Relaxed crystal structures

NiPd4 (I4/m), relaxed in r2SCAN:
{"group": "I4/m", "cell": {"a": 6.079, "c": 3.871}, "sites": [["Ni", "2a", 0, 0, 0], ["Pd", "8h", 0.202, 0.3958, 0]]}

Pd4Al (I4/m), relaxed in r2SCAN:
{"group": "I4/m", "cell": {"a": 6.106, "c": 3.917}, "sites": [["Al", "2a", 0, 0, 0], ["Pd", "8h", 0.2025, 0.3985, 0]]}

Pt4Al (I4/m), relaxed in r2SCAN:
{"group": "I4/m", "cell": {"a": 6.139, "c": 3.981}, "sites": [["Al", "2a", 0, 0, 0], ["Pt", "8h", 0.1993, 0.3945, 0]]}

NaPd4 (I4/m), relaxed in r2SCAN:
{"group": "I4/m", "cell": {"a": 6.222, "c": 4.007}, "sites": [["Na", "2a", 0, 0, 0], ["Pd", "8h", 0.1962, 0.399, 0]]}

LiPd4 (I4/m), relaxed in r2SCAN:
{"group": "I4/m", "cell": {"a": 6.061, "c": 3.929}, "sites": [["Li", "2a", 0, 0, 0], ["Pd", "8h", 0.2, 0.3952, 0]]}

Ir4Zn (I4/m), relaxed in r2SCAN:
{"group": "I4/m", "cell": {"a": 6.039, "c": 3.851}, "sites": [["Zn", "2a", 0, 0, 0], ["Ir", "8h", 0.1958, 0.3966, 0]]}

MgPd4 (Cmmm), relaxed in r2SCAN:
{"group": "Cmmm", "cell": {"a": 3.881, "b": 19.734, "c": 3.944}, "sites": [["Mg", "4i", 0, 0.1001, 0], ["Pd", "2b", 0.5, 0, 0], ["Pd", "2d", 0, 0, 0.5], ["Pd", "4i", 0, 0.3003, 0], ["Pd", "4j", 0, 0.1997, 0.5], ["Pd", "4j", 0, 0.4002, 0.5]]}

MgPd4 (P213), relaxed in r2SCAN:
{"group": "P2_13", "cell": {"a": 6.731}, "sites": [["Pd", "4a", 0.0606, 0.0606, 0.0606], ["Pd", "12b", 0.0485, 0.877, 0.7018], ["Mg", "4a", 0.6908, 0.6908, 0.6908]]}
